Relaxed structures from a DFT study of the reaction Sb (adatom) + Si (top layer) → Sb (top layer) + Si (adatom) (incorporation of an adatom) on clean Si(001)-2×1, strained by +3.0% in its plane

They can include metastable forms, forms that only their symmetry keeps from distorting, and reference structures, such as a clean host or a free molecule. Many lattices were held, and may come from another functional. Learned potentials proposed many of the starting structures, and made any amorphous part.

A slab (32 H, 1 Sb and 112 Si atoms, net moment 1 μB), relaxed in r2SCAN+rVV10 with the first 64 atoms held:
145
Lattice="15.836 0 0 0 15.836 0 0 0 22.5" pbc="T T F"
H 1.98 0.826 6
H 5.939 0.826 6
H 9.898 0.826 6
H 13.857 0.826 6
H 1.98 3.134 6
H 5.939 3.134 6
H 9.898 3.134 6
H 13.857 3.134 6
H 1.98 4.785 6
H 5.939 4.785 6
H 9.898 4.785 6
H 13.857 4.785 6
H 1.98 7.093 6
H 5.939 7.093 6
H 9.898 7.093 6
H 13.857 7.093 6
H 1.98 8.743 6
H 5.939 8.743 6
H 9.898 8.743 6
H 13.857 8.743 6
H 1.98 11.052 6
H 5.939 11.052 6
H 9.898 11.052 6
H 13.857 11.052 6
H 1.98 12.703 6
H 5.939 12.703 6
H 9.898 12.703 6
H 13.857 12.703 6
H 1.98 15.011 6
H 5.939 15.011 6
H 9.898 15.011 6
H 13.857 15.011 6
Si 1.98 1.98 6.943
Si 5.939 1.98 6.943
Si 9.898 1.98 6.943
Si 13.857 1.98 6.943
Si 1.98 5.939 6.943
Si 5.939 5.939 6.943
Si 9.898 5.939 6.943
Si 13.857 5.939 6.943
Si 1.98 9.898 6.943
Si 5.939 9.898 6.943
Si 9.898 9.898 6.943
Si 13.857 9.898 6.943
Si 1.98 13.857 6.943
Si 5.939 13.857 6.943
Si 9.898 13.857 6.943
Si 13.857 13.857 6.943
Si 0 1.98 8.273
Si 3.959 1.98 8.273
Si 7.918 1.98 8.273
Si 11.877 1.98 8.273
Si 0 5.939 8.273
Si 3.959 5.939 8.273
Si 7.918 5.939 8.273
Si 11.877 5.939 8.273
Si 0 9.898 8.273
Si 3.959 9.898 8.273
Si 7.918 9.898 8.273
Si 11.877 9.898 8.273
Si 0 13.857 8.273
Si 3.959 13.857 8.273
Si 7.918 13.857 8.273
Si 11.877 13.857 8.273
Si 4.003 -0.002 9.596
Si 7.916 0.006 9.613
Si 11.921 0.004 9.605
Si 15.809 0.002 9.611
Si 15.813 3.947 9.579
Si 3.974 3.956 9.594
Si 7.868 3.958 9.597
Si 11.892 3.958 9.594
Si 0.001 7.931 9.582
Si 4.002 7.922 9.592
Si 7.893 7.922 9.594
Si 11.918 7.919 9.591
Si 3.972 11.878 9.602
Si 7.885 11.867 9.617
Si 11.887 11.872 9.61
Si 15.77 11.874 9.603
Si 1.966 3.955 10.835
Si 9.874 3.966 10.833
Si 2.003 7.932 10.836
Si 9.907 7.917 10.828
Si 1.943 11.879 10.822
Si 1.998 15.823 10.837
Si 9.934 0.029 10.87
Si 9.892 11.841 10.88
Si 13.859 0.001 11.045
Si 13.866 3.926 10.968
Si 5.91 3.955 11.016
Si 5.946 7.932 11.009
Si 13.893 7.951 10.971
Si 5.918 11.878 11.025
Si 13.818 11.867 11.047
Si 5.956 15.828 11.013
Si 1.995 1.977 12.114
Si 1.987 5.938 12.109
Si 9.829 5.944 12.09
Si 1.967 9.91 12.112
Si 1.97 13.847 12.114
Si 9.917 13.855 12.125
Si 9.933 2.024 12.164
Si 13.906 5.939 12.236
Si 9.9 9.845 12.176
Si 5.918 1.965 12.39
Si 13.822 1.994 12.425
Si 5.896 5.949 12.368
Si 5.925 9.904 12.406
Si 13.848 9.874 12.436
Si 5.933 13.857 12.406
Si 13.852 13.853 12.429
Si 11.829 5.924 13.357
Si 7.977 5.926 13.547
Si 3.838 1.871 13.615
Si 0.1 1.99 13.58
Si 8.003 2.019 13.6
Si 0.082 5.929 13.562
Si 3.832 6.049 13.602
Si 3.828 9.823 13.613
Si 8.022 9.937 13.606
Si 0.115 10.016 13.632
Si 0.118 13.737 13.635
Si 8.041 13.797 13.604
Si 3.833 13.933 13.617
Si 11.757 13.943 13.642
Si 11.747 2.033 13.717
Si 11.763 9.734 13.714
Si 8.943 0.009 14.34
Si 1.016 7.963 14.293
Si 2.933 11.877 14.32
Si 1.028 15.786 14.307
Si 3.136 3.963 14.41
Si 10.891 11.846 14.358
Si 0.847 3.966 14.616
Si 8.68 3.992 14.675
Si 11.057 4.112 14.787
Si 11.057 7.695 14.846
Si 8.663 11.869 14.815
Si 11.155 0.038 14.913
Si 3.237 7.933 14.95
Si 0.703 11.876 15.026
Si 3.248 15.818 14.963
Sb 8.433 7.894 15.21
Si 12.324 5.897 15.722

A slab (32 H, 1 Sb and 112 Si atoms, net moment 1 μB), relaxed in r2SCAN+rVV10 with the first 64 atoms held:
145
Lattice="15.836 0 0 0 15.836 0 0 0 22.5" pbc="T T F"
H 1.98 0.826 6
H 5.939 0.826 6
H 9.898 0.826 6
H 13.857 0.826 6
H 1.98 3.134 6
H 5.939 3.134 6
H 9.898 3.134 6
H 13.857 3.134 6
H 1.98 4.785 6
H 5.939 4.785 6
H 9.898 4.785 6
H 13.857 4.785 6
H 1.98 7.093 6
H 5.939 7.093 6
H 9.898 7.093 6
H 13.857 7.093 6
H 1.98 8.743 6
H 5.939 8.743 6
H 9.898 8.743 6
H 13.857 8.743 6
H 1.98 11.052 6
H 5.939 11.052 6
H 9.898 11.052 6
H 13.857 11.052 6
H 1.98 12.703 6
H 5.939 12.703 6
H 9.898 12.703 6
H 13.857 12.703 6
H 1.98 15.011 6
H 5.939 15.011 6
H 9.898 15.011 6
H 13.857 15.011 6
Si 1.98 1.98 6.943
Si 5.939 1.98 6.943
Si 9.898 1.98 6.943
Si 13.857 1.98 6.943
Si 1.98 5.939 6.943
Si 5.939 5.939 6.943
Si 9.898 5.939 6.943
Si 13.857 5.939 6.943
Si 1.98 9.898 6.943
Si 5.939 9.898 6.943
Si 9.898 9.898 6.943
Si 13.857 9.898 6.943
Si 1.98 13.857 6.943
Si 5.939 13.857 6.943
Si 9.898 13.857 6.943
Si 13.857 13.857 6.943
Si 0 1.98 8.273
Si 3.959 1.98 8.273
Si 7.918 1.98 8.273
Si 11.877 1.98 8.273
Si 0 5.939 8.273
Si 3.959 5.939 8.273
Si 7.918 5.939 8.273
Si 11.877 5.939 8.273
Si 0 9.898 8.273
Si 3.959 9.898 8.273
Si 7.918 9.898 8.273
Si 11.877 9.898 8.273
Si 0 13.857 8.273
Si 3.959 13.857 8.273
Si 7.918 13.857 8.273
Si 11.877 13.857 8.273
Si 3.97 0.006 9.608
Si 7.854 0.003 9.6
Si 11.893 -0.001 9.6
Si 15.805 0.01 9.618
Si 7.919 3.948 9.585
Si 3.994 3.958 9.594
Si 11.914 3.957 9.594
Si 15.809 3.956 9.595
Si 3.978 7.919 9.592
Si 7.892 7.93 9.575
Si 11.899 7.921 9.589
Si 15.789 7.918 9.595
Si 4.001 11.873 9.606
Si 7.892 11.873 9.614
Si 11.917 11.877 9.6
Si 15.833 11.87 9.613
Si 1.982 3.965 10.836
Si 9.919 3.961 10.846
Si 1.96 7.915 10.827
Si 9.887 7.921 10.819
Si 9.915 11.872 10.849
Si 9.864 15.834 10.817
Si 1.977 0.033 10.879
Si 2.012 11.849 10.872
Si 5.901 0.008 11.041
Si 13.837 0.002 11.027
Si 5.973 3.926 10.971
Si 13.858 3.948 11.005
Si 5.95 7.949 10.969
Si 13.833 7.922 11.01
Si 5.941 11.874 11.045
Si 13.872 11.885 11.012
Si 9.883 1.969 12.109
Si 1.915 5.943 12.095
Si 9.898 5.96 12.109
Si 9.907 9.876 12.117
Si 2.003 13.858 12.128
Si 9.885 13.864 12.113
Si 1.994 2.028 12.176
Si 5.995 5.938 12.238
Si 2.017 9.851 12.16
Si 5.935 1.998 12.431
Si 13.834 1.982 12.405
Si 13.804 5.931 12.362
Si 5.908 9.881 12.426
Si 13.837 9.907 12.383
Si 5.935 13.861 12.426
Si 13.849 13.856 12.405
Si 3.924 5.953 13.356
Si 8.011 5.936 13.548
Si 8.034 1.85 13.626
Si 0.093 1.973 13.615
Si 11.74 2.061 13.615
Si 0.039 5.94 13.56
Si 11.737 5.857 13.593
Si 0.087 9.85 13.592
Si 8.029 9.894 13.569
Si 11.753 9.977 13.603
Si 3.841 13.77 13.641
Si 11.75 13.78 13.615
Si 0.121 13.912 13.6
Si 8.034 13.984 13.63
Si 3.858 2.133 13.704
Si 3.831 9.837 13.713
Si 10.85 0.001 14.325
Si 8.914 3.907 14.282
Si 1.032 11.864 14.329
Si 8.927 11.93 14.295
Si 3.021 0.029 14.392
Si 11.136 7.916 14.545
Si 0.735 3.989 14.646
Si 0.762 7.876 14.679
Si 0.772 0.023 14.774
Si 3.102 4.166 14.795
Si 3.139 7.759 14.778
Si 11.133 3.963 14.927
Si 3.243 11.834 14.91
Si 11.149 11.879 14.928
Si 8.623 0 15.021
Sb 8.583 7.905 15.223
Si 4.357 5.95 15.733

A slab (32 H, 1 Sb and 112 Si atoms, net moment 1 μB), relaxed in r2SCAN+rVV10 with the first 64 atoms held:
145
Lattice="15.836 0 0 0 15.836 0 0 0 22.5" pbc="T T F"
H 1.98 0.826 6
H 5.939 0.826 6
H 9.898 0.826 6
H 13.857 0.826 6
H 1.98 3.134 6
H 5.939 3.134 6
H 9.898 3.134 6
H 13.857 3.134 6
H 1.98 4.785 6
H 5.939 4.785 6
H 9.898 4.785 6
H 13.857 4.785 6
H 1.98 7.093 6
H 5.939 7.093 6
H 9.898 7.093 6
H 13.857 7.093 6
H 1.98 8.743 6
H 5.939 8.743 6
H 9.898 8.743 6
H 13.857 8.743 6
H 1.98 11.052 6
H 5.939 11.052 6
H 9.898 11.052 6
H 13.857 11.052 6
H 1.98 12.703 6
H 5.939 12.703 6
H 9.898 12.703 6
H 13.857 12.703 6
H 1.98 15.011 6
H 5.939 15.011 6
H 9.898 15.011 6
H 13.857 15.011 6
Si 1.98 1.98 6.943
Si 5.939 1.98 6.943
Si 9.898 1.98 6.943
Si 13.857 1.98 6.943
Si 1.98 5.939 6.943
Si 5.939 5.939 6.943
Si 9.898 5.939 6.943
Si 13.857 5.939 6.943
Si 1.98 9.898 6.943
Si 5.939 9.898 6.943
Si 9.898 9.898 6.943
Si 13.857 9.898 6.943
Si 1.98 13.857 6.943
Si 5.939 13.857 6.943
Si 9.898 13.857 6.943
Si 13.857 13.857 6.943
Si 0 1.98 8.273
Si 3.959 1.98 8.273
Si 7.918 1.98 8.273
Si 11.877 1.98 8.273
Si 0 5.939 8.273
Si 3.959 5.939 8.273
Si 7.918 5.939 8.273
Si 11.877 5.939 8.273
Si 0 9.898 8.273
Si 3.959 9.898 8.273
Si 7.918 9.898 8.273
Si 11.877 9.898 8.273
Si 0 13.857 8.273
Si 3.959 13.857 8.273
Si 7.918 13.857 8.273
Si 11.877 13.857 8.273
Si 11.897 -0.001 9.591
Si 3.998 3.956 9.598
Si 7.907 3.961 9.606
Si 11.914 3.962 9.61
Si 15.813 3.958 9.602
Si 3.973 7.917 9.595
Si 7.88 7.924 9.604
Si 11.895 7.923 9.601
Si 15.796 7.914 9.589
Si 4.015 11.88 9.59
Si 7.9 11.876 9.599
Si 11.923 11.875 9.599
Si 15.825 11.88 9.598
Si 3.975 15.832 9.602
Si 7.868 15.832 9.592
Si 15.79 15.833 9.598
Si 1.993 3.955 10.838
Si 1.958 7.925 10.834
Si 2.015 11.877 10.819
Si 9.916 11.869 10.833
Si 1.956 15.821 10.837
Si 9.88 15.834 10.813
Si 9.913 3.99 10.866
Si 9.887 7.95 10.854
Si 5.952 3.949 11.014
Si 13.87 3.957 11.032
Si 5.917 7.921 11.007
Si 13.849 7.911 11.001
Si 5.956 11.878 11.019
Si 13.879 11.875 11.014
Si 5.921 15.817 11.022
Si 13.834 15.825 11.016
Si 1.954 1.975 12.114
Si 9.869 1.979 12.107
Si 1.957 5.936 12.115
Si 9.891 5.982 12.15
Si 1.989 9.905 12.103
Si 9.899 9.922 12.146
Si 1.985 13.843 12.114
Si 9.869 13.857 12.084
Si 5.952 1.961 12.392
Si 13.856 1.96 12.399
Si 5.941 5.939 12.373
Si 13.857 5.95 12.401
Si 5.915 9.894 12.386
Si 13.891 9.886 12.366
Si 5.946 13.845 12.422
Si 13.859 13.847 12.405
Si 0.108 1.865 13.616
Si 8.031 1.857 13.624
Si 3.851 1.98 13.578
Si 11.752 2.014 13.588
Si 3.853 5.924 13.578
Si 0.107 6.045 13.612
Si 8.011 6.003 13.6
Si 11.766 5.96 13.616
Si 0.131 9.816 13.6
Si 8.008 9.947 13.573
Si 11.813 9.906 13.568
Si 3.836 10.016 13.621
Si 3.843 13.732 13.633
Si 11.732 13.811 13.591
Si 0.121 13.93 13.62
Si 8.073 13.94 13.608
Si 8.815 3.943 14.346
Si 2.928 7.966 14.297
Si 1.021 11.873 14.313
Si 2.924 15.778 14.306
Si 10.793 15.828 14.338
Si 0.8 3.956 14.422
Si 3.091 3.953 14.619
Si 11.066 3.977 14.701
Si 8.586 11.917 14.735
Si 11.197 7.96 14.753
Si 11.172 11.834 14.78
Si 0.709 7.936 14.952
Si 3.25 11.871 15.019
Si 0.704 15.815 14.967
Si 8.577 15.815 14.998
Sb 8.603 8.002 15.285
Si 9.812 10.915 16.392

A slab (32 H, 1 Sb and 112 Si atoms, net moment 1 μB), relaxed in r2SCAN+rVV10 with the first 64 atoms held:
145
Lattice="15.836 0 0 0 15.836 0 0 0 22.5" pbc="T T F"
H 1.98 0.826 6
H 5.939 0.826 6
H 9.898 0.826 6
H 13.857 0.826 6
H 1.98 3.134 6
H 5.939 3.134 6
H 9.898 3.134 6
H 13.857 3.134 6
H 1.98 4.785 6
H 5.939 4.785 6
H 9.898 4.785 6
H 13.857 4.785 6
H 1.98 7.093 6
H 5.939 7.093 6
H 9.898 7.093 6
H 13.857 7.093 6
H 1.98 8.743 6
H 5.939 8.743 6
H 9.898 8.743 6
H 13.857 8.743 6
H 1.98 11.052 6
H 5.939 11.052 6
H 9.898 11.052 6
H 13.857 11.052 6
H 1.98 12.703 6
H 5.939 12.703 6
H 9.898 12.703 6
H 13.857 12.703 6
H 1.98 15.011 6
H 5.939 15.011 6
H 9.898 15.011 6
H 13.857 15.011 6
Si 1.98 1.98 6.943
Si 5.939 1.98 6.943
Si 9.898 1.98 6.943
Si 13.857 1.98 6.943
Si 1.98 5.939 6.943
Si 5.939 5.939 6.943
Si 9.898 5.939 6.943
Si 13.857 5.939 6.943
Si 1.98 9.898 6.943
Si 5.939 9.898 6.943
Si 9.898 9.898 6.943
Si 13.857 9.898 6.943
Si 1.98 13.857 6.943
Si 5.939 13.857 6.943
Si 9.898 13.857 6.943
Si 13.857 13.857 6.943
Si 0 1.98 8.273
Si 3.959 1.98 8.273
Si 7.918 1.98 8.273
Si 11.877 1.98 8.273
Si 0 5.939 8.273
Si 3.959 5.939 8.273
Si 7.918 5.939 8.273
Si 11.877 5.939 8.273
Si 0 9.898 8.273
Si 3.959 9.898 8.273
Si 7.918 9.898 8.273
Si 11.877 9.898 8.273
Si 0 13.857 8.273
Si 3.959 13.857 8.273
Si 7.918 13.857 8.273
Si 11.877 13.857 8.273
Si 7.9 0 9.6
Si 3.962 3.966 9.615
Si 7.876 3.961 9.597
Si 11.904 3.962 9.614
Si 15.795 3.962 9.609
Si 4.01 7.917 9.597
Si 7.898 7.915 9.592
Si 11.906 7.906 9.575
Si 15.819 7.917 9.592
Si 3.988 11.88 9.594
Si 7.879 11.877 9.591
Si 11.878 11.888 9.584
Si 15.8 11.88 9.595
Si 3.985 15.826 9.617
Si 11.944 15.833 9.598
Si 15.823 15.83 9.61
Si 9.934 0.002 10.81
Si 9.879 3.97 10.842
Si 2.002 7.919 10.827
Si 9.914 7.915 10.82
Si 1.98 11.878 10.833
Si 9.876 11.87 10.839
Si 1.948 3.988 10.878
Si 1.979 15.803 10.883
Si 5.952 -0.001 11.024
Si 5.924 3.959 11.013
Si 13.854 3.963 11.049
Si 5.965 7.915 11.019
Si 13.846 7.887 10.97
Si 5.938 11.882 11.005
Si 13.821 11.909 10.974
Si 13.891 15.828 11.047
Si 1.95 1.977 12.133
Si 9.907 1.973 12.103
Si 9.878 5.956 12.119
Si 2.041 9.897 12.08
Si 9.888 9.88 12.111
Si 9.91 13.865 12.1
Si 1.945 5.986 12.168
Si 13.798 9.897 12.241
Si 1.957 13.81 12.182
Si 5.946 1.983 12.398
Si 13.859 1.976 12.432
Si 5.969 5.929 12.398
Si 13.885 5.959 12.428
Si 5.995 9.906 12.375
Si 13.858 13.836 12.436
Si 5.961 13.853 12.399
Si 0.04 9.891 13.357
Si 3.908 9.9 13.547
Si 3.843 1.949 13.594
Si 11.752 1.866 13.627
Si 0.119 2.052 13.647
Si 8.044 2.052 13.607
Si 8.058 5.864 13.605
Si 3.879 5.991 13.601
Si 11.769 5.973 13.591
Si 11.785 9.87 13.572
Si 8.07 9.977 13.593
Si 3.873 13.84 13.616
Si 8.054 13.779 13.606
Si 11.752 13.97 13.624
Si 0.127 6.004 13.716
Si 0.102 13.715 13.708
Si 8.939 -0.001 14.33
Si 10.85 3.928 14.319
Si 2.923 3.984 14.341
Si 10.859 11.905 14.307
Si 0.855 15.808 14.522
Si 11.11 7.928 14.746
Si 3.187 7.967 14.671
Si 3.215 11.841 14.667
Si 3.139 15.813 14.671
Si 0.82 8.082 14.787
Si 0.847 11.679 14.805
Si 0.71 4.002 14.901
Si 8.627 3.951 14.906
Si 8.636 11.88 14.908
Si 11.165 0 15.004
Sb 8.499 7.926 15.201
Si 15.43 9.888 15.731

A slab (32 H, 1 Sb and 112 Si atoms, net moment 1 μB), relaxed in r2SCAN+rVV10 with the first 64 atoms held:
145
Lattice="15.836 0 0 0 15.836 0 0 0 22.5" pbc="T T F"
H 1.98 0.826 6
H 5.939 0.826 6
H 9.898 0.826 6
H 13.857 0.826 6
H 1.98 3.134 6
H 5.939 3.134 6
H 9.898 3.134 6
H 13.857 3.134 6
H 1.98 4.785 6
H 5.939 4.785 6
H 9.898 4.785 6
H 13.857 4.785 6
H 1.98 7.093 6
H 5.939 7.093 6
H 9.898 7.093 6
H 13.857 7.093 6
H 1.98 8.743 6
H 5.939 8.743 6
H 9.898 8.743 6
H 13.857 8.743 6
H 1.98 11.052 6
H 5.939 11.052 6
H 9.898 11.052 6
H 13.857 11.052 6
H 1.98 12.703 6
H 5.939 12.703 6
H 9.898 12.703 6
H 13.857 12.703 6
H 1.98 15.011 6
H 5.939 15.011 6
H 9.898 15.011 6
H 13.857 15.011 6
Si 1.98 1.98 6.943
Si 5.939 1.98 6.943
Si 9.898 1.98 6.943
Si 13.857 1.98 6.943
Si 1.98 5.939 6.943
Si 5.939 5.939 6.943
Si 9.898 5.939 6.943
Si 13.857 5.939 6.943
Si 1.98 9.898 6.943
Si 5.939 9.898 6.943
Si 9.898 9.898 6.943
Si 13.857 9.898 6.943
Si 1.98 13.857 6.943
Si 5.939 13.857 6.943
Si 9.898 13.857 6.943
Si 13.857 13.857 6.943
Si 0 1.98 8.273
Si 3.959 1.98 8.273
Si 7.918 1.98 8.273
Si 11.877 1.98 8.273
Si 0 5.939 8.273
Si 3.959 5.939 8.273
Si 7.918 5.939 8.273
Si 11.877 5.939 8.273
Si 0 9.898 8.273
Si 3.959 9.898 8.273
Si 7.918 9.898 8.273
Si 11.877 9.898 8.273
Si 0 13.857 8.273
Si 3.959 13.857 8.273
Si 7.918 13.857 8.273
Si 11.877 13.857 8.273
Si 3.971 0.002 9.594
Si 7.869 0 9.6
Si 11.893 -0.002 9.59
Si 15.798 0.012 9.57
Si 4.01 3.959 9.588
Si 7.919 3.954 9.62
Si 11.915 3.956 9.62
Si 15.806 3.955 9.612
Si 3.975 7.917 9.601
Si 7.886 7.927 9.617
Si 11.9 7.922 9.602
Si 15.776 7.921 9.598
Si 4.005 11.875 9.582
Si 7.891 11.874 9.598
Si 11.912 11.877 9.605
Si 15.831 11.866 9.582
Si 1.948 0.003 10.814
Si 2.006 3.958 10.817
Si 1.947 7.916 10.82
Si 2.008 11.874 10.816
Si 9.895 11.868 10.849
Si 9.879 15.822 10.831
Si 9.926 3.945 10.902
Si 9.904 7.945 10.862
Si 5.905 0.002 11.017
Si 13.863 0.029 10.969
Si 5.953 3.959 11.014
Si 5.916 7.918 11.031
Si 13.831 7.927 11.037
Si 5.937 11.873 11.003
Si 13.894 11.855 10.985
Si 13.861 3.948 11.059
Si 1.972 1.979 12.1
Si 1.976 5.936 12.102
Si 9.915 5.965 12.147
Si 1.973 9.896 12.101
Si 1.962 13.857 12.092
Si 9.83 13.851 12.108
Si 9.926 1.926 12.168
Si 9.918 9.921 12.163
Si 13.928 13.869 12.26
Si 13.848 1.946 12.44
Si 5.904 1.983 12.397
Si 5.921 5.929 12.406
Si 13.858 5.948 12.423
Si 5.911 9.909 12.399
Si 13.852 9.914 12.427
Si 5.873 13.849 12.374
Si 11.845 13.867 13.36
Si 0.124 1.87 13.618
Si 7.998 1.914 13.593
Si 3.814 2.079 13.621
Si 3.823 5.835 13.621
Si 11.762 5.932 13.639
Si 0.127 6.036 13.62
Si 8.03 5.96 13.591
Si 0.123 9.798 13.616
Si 8.019 9.927 13.569
Si 3.818 10.005 13.619
Si 3.8 13.755 13.606
Si 7.947 13.86 13.57
Si 0.105 13.955 13.597
Si 11.759 1.876 13.708
Si 11.764 10.007 13.684
Si 0.998 3.952 14.328
Si 2.951 7.919 14.325
Si 0.987 11.882 14.315
Si 2.93 15.834 14.32
Si 8.89 3.928 14.366
Si 8.659 11.912 14.64
Si 11.16 7.96 14.738
Si 8.669 15.786 14.692
Si 11.124 3.926 14.758
Si 11.029 12.056 14.78
Si 11.048 15.653 14.8
Si 3.223 3.957 14.982
Si 0.727 7.918 14.971
Si 3.211 11.884 14.976
Si 0.705 15.822 14.971
Sb 8.551 7.95 15.245
Si 12.279 13.837 15.734

A slab (32 H, 1 Sb and 112 Si atoms, net moment 1 μB), relaxed in r2SCAN+rVV10 with the first 64 atoms held:
145
Lattice="15.836 0 0 0 15.836 0 0 0 22.5" pbc="T T F"
H 1.98 0.826 6
H 5.939 0.826 6
H 9.898 0.826 6
H 13.857 0.826 6
H 1.98 3.134 6
H 5.939 3.134 6
H 9.898 3.134 6
H 13.857 3.134 6
H 1.98 4.785 6
H 5.939 4.785 6
H 9.898 4.785 6
H 13.857 4.785 6
H 1.98 7.093 6
H 5.939 7.093 6
H 9.898 7.093 6
H 13.857 7.093 6
H 1.98 8.743 6
H 5.939 8.743 6
H 9.898 8.743 6
H 13.857 8.743 6
H 1.98 11.052 6
H 5.939 11.052 6
H 9.898 11.052 6
H 13.857 11.052 6
H 1.98 12.703 6
H 5.939 12.703 6
H 9.898 12.703 6
H 13.857 12.703 6
H 1.98 15.011 6
H 5.939 15.011 6
H 9.898 15.011 6
H 13.857 15.011 6
Si 1.98 1.98 6.943
Si 5.939 1.98 6.943
Si 9.898 1.98 6.943
Si 13.857 1.98 6.943
Si 1.98 5.939 6.943
Si 5.939 5.939 6.943
Si 9.898 5.939 6.943
Si 13.857 5.939 6.943
Si 1.98 9.898 6.943
Si 5.939 9.898 6.943
Si 9.898 9.898 6.943
Si 13.857 9.898 6.943
Si 1.98 13.857 6.943
Si 5.939 13.857 6.943
Si 9.898 13.857 6.943
Si 13.857 13.857 6.943
Si 0 1.98 8.273
Si 3.959 1.98 8.273
Si 7.918 1.98 8.273
Si 11.877 1.98 8.273
Si 0 5.939 8.273
Si 3.959 5.939 8.273
Si 7.918 5.939 8.273
Si 11.877 5.939 8.273
Si 0 9.898 8.273
Si 3.959 9.898 8.273
Si 7.918 9.898 8.273
Si 11.877 9.898 8.273
Si 0 13.857 8.273
Si 3.959 13.857 8.273
Si 7.918 13.857 8.273
Si 11.877 13.857 8.273
Si 7.871 0.003 9.599
Si 11.889 0.001 9.6
Si 4 3.957 9.598
Si 7.9 3.957 9.6
Si 11.924 3.96 9.602
Si 15.821 3.96 9.597
Si 3.977 7.917 9.604
Si 7.871 7.92 9.594
Si 11.902 7.92 9.591
Si 15.792 7.918 9.598
Si 4.013 11.878 9.589
Si 7.909 11.877 9.608
Si 11.919 11.876 9.605
Si 15.817 11.879 9.604
Si 3.97 15.832 9.595
Si 15.792 15.832 9.59
Si 9.875 0.026 10.843
Si 1.996 3.957 10.838
Si 9.916 3.968 10.838
Si 1.958 7.927 10.839
Si 9.885 7.923 10.813
Si 2.011 11.878 10.819
Si 1.955 15.821 10.834
Si 9.922 11.876 10.86
Si 5.951 3.941 11.017
Si 13.879 3.956 11.02
Si 5.926 7.918 11.025
Si 13.838 7.926 11.018
Si 5.957 11.88 11.017
Si 13.87 11.881 11.03
Si 5.911 15.817 11.009
Si 13.842 15.819 11.001
Si 1.96 1.975 12.111
Si 9.866 2.005 12.139
Si 1.961 5.936 12.118
Si 9.894 5.958 12.089
Si 1.984 9.908 12.108
Si 9.906 9.877 12.127
Si 1.98 13.844 12.112
Si 9.877 13.877 12.126
Si 5.95 1.948 12.386
Si 13.881 1.952 12.367
Si 5.96 5.924 12.393
Si 13.857 5.945 12.391
Si 5.917 9.904 12.4
Si 13.858 9.903 12.408
Si 5.928 13.852 12.405
Si 13.852 13.863 12.41
Si 0.114 1.863 13.605
Si 8.023 1.9 13.621
Si 3.853 1.98 13.575
Si 11.806 2.031 13.584
Si 3.859 5.92 13.586
Si 8.078 5.911 13.579
Si 0.106 6.042 13.612
Si 11.737 5.961 13.562
Si 0.122 9.824 13.61
Si 8.022 9.886 13.578
Si 11.756 9.949 13.614
Si 3.831 10.02 13.629
Si 3.835 13.735 13.628
Si 11.747 13.83 13.623
Si 0.117 13.934 13.616
Si 8.012 14.002 13.62
Si 2.932 7.965 14.301
Si 1.018 11.88 14.317
Si 8.874 11.94 14.311
Si 2.921 15.78 14.303
Si 10.805 0.043 14.369
Si 0.803 3.953 14.418
Si 3.092 3.948 14.624
Si 11.164 7.936 14.71
Si 8.584 3.908 14.754
Si 11.169 3.977 14.753
Si 11.104 11.892 14.831
Si 0.712 7.935 14.947
Si 8.568 0.028 15.025
Si 3.247 11.879 15.024
Si 0.701 15.817 14.965
Sb 8.562 7.904 15.245
Si 9.902 3.01 16.408
